Relaxed structures: P63/mmc Zr(0001) on Pm-3m BaMoO3(111)

3 cells of Zr(0001) on 1 of BaMoO3(111), with [01-10] along [10-1]; the film is strained by +1.7% and +1.7% in the plane and −1.0% along its normal. The learned potential PET-MAD placed the film on the substrate, for up to three pairs of terminations. DFT then relaxed up to 6 Å on each side of the interface, with the rest of the substrate held and the rest of the film rigid, and the same atoms of each slab alone.

The interface (Ba5Mo5O15Zr15), relaxed in r2SCAN+rVV10:
40
Lattice="5.6992 0 0 -2.8496 4.9356 0 0 0 35.84" pbc="T T F"
Mo 0 0.009 6.81
O 1.504 0.875 7.43
O 4.192 0.875 7.42
O 2.852 3.211 7.435
Ba -0.001 3.296 7.735
Mo 2.847 1.65 8.689
O -1.415 2.474 9.891
O 1.415 2.476 9.893
O 0.001 4.927 9.89
Ba 5.698 0.001 10.016
Mo -0.001 3.291 11.101
Ba 2.846 1.647 12.234
O 0 1.655 12.261
O -1.422 4.11 12.266
O 1.414 4.111 12.262
Mo 5.694 0.002 13.437
O 1.421 0.825 14.582
O 4.261 0.834 14.581
Ba -0.01 3.296 14.627
O 2.837 3.29 14.582
Mo 2.837 1.651 15.735
Ba 5.685 0.006 16.775
O 1.441 2.446 17.049
O 2.845 0.046 17.05
O 4.221 2.461 17.051
Zr -0.015 3.294 18.407
Zr 2.834 1.649 18.642
Zr 5.689 0.007 19.746
Zr 3.501 0.011 21.425
Zr 1.087 1.896 21.437
Zr 3.934 3.044 21.43
Zr 5.695 0.002 23.972
Zr 2.845 1.647 23.972
Zr -0.004 3.293 23.972
Zr 3.795 0 26.561
Zr 0.945 1.646 26.561
Zr 3.795 3.291 26.561
Zr 5.689 0.002 28.967
Zr 2.84 1.648 28.967
Zr -0.01 3.293 28.967

The strained slab of P63/mmc Zr(0001) alone (Zr15), relaxed in r2SCAN+rVV10:
15
Lattice="5.6992 0 0 -2.8496 4.9356 0 0 0 23.04" pbc="T T F"
Zr 0.001 0.007 6.544
Zr 2.85 1.652 6.544
Zr 0.001 3.298 6.544
Zr 3.8 0.005 8.928
Zr 0.951 1.65 8.928
Zr -1.899 3.296 8.928
Zr 5.698 0 11.516
Zr 2.849 1.645 11.516
Zr -0.001 3.291 11.516
Zr 0.948 1.644 14.105
Zr 3.798 3.289 14.105
Zr 0.948 4.934 14.105
Zr 5.693 0 16.51
Zr 2.843 1.646 16.51
Zr -0.006 3.291 16.51

The interface (Ba5Mo5O15Zr15), relaxed in r2SCAN+rVV10:
40
Lattice="5.6992 0 0 -2.8496 4.9356 0 0 0 35.84" pbc="T T F"
Ba 2.849 1.648 6.679
O 0 1.573 6.826
O -1.491 4.151 6.833
O 1.487 4.15 6.83
Mo 5.696 0.003 7.704
Ba -0.002 3.291 8.941
O 1.439 0.832 9.04
O 4.26 0.833 9.039
O 2.847 3.273 9.041
Mo 2.849 1.647 10.204
Ba 0 0 11.335
O 2.85 0 11.335
O -1.425 2.468 11.335
O 1.425 2.468 11.335
Mo -0.013 3.296 12.473
O -1.462 4.13 13.594
Ba 2.842 1.649 13.66
O -0.043 1.659 13.682
O 1.389 4.138 13.686
Mo -2.826 4.921 14.865
O 1.476 0.762 15.866
Ba -0.02 3.294 15.9
O 2.928 3.283 15.885
O 4.484 0.699 16.328
Mo 2.647 1.757 17.181
Zr 4.646 0.573 18.465
Zr -1.105 3.916 19.141
Zr 1.754 2.249 19.523
Zr -0.328 2.272 21.619
Zr 2.796 0.437 21.669
Zr 2.816 4.062 21.655
Zr 4.632 0.623 24.184
Zr 1.783 2.268 24.184
Zr -1.067 3.913 24.184
Zr 2.732 0.621 26.774
Zr -0.118 2.266 26.774
Zr 2.732 3.911 26.774
Zr 4.627 0.623 29.179
Zr 1.777 2.268 29.179
Zr -1.073 3.913 29.179
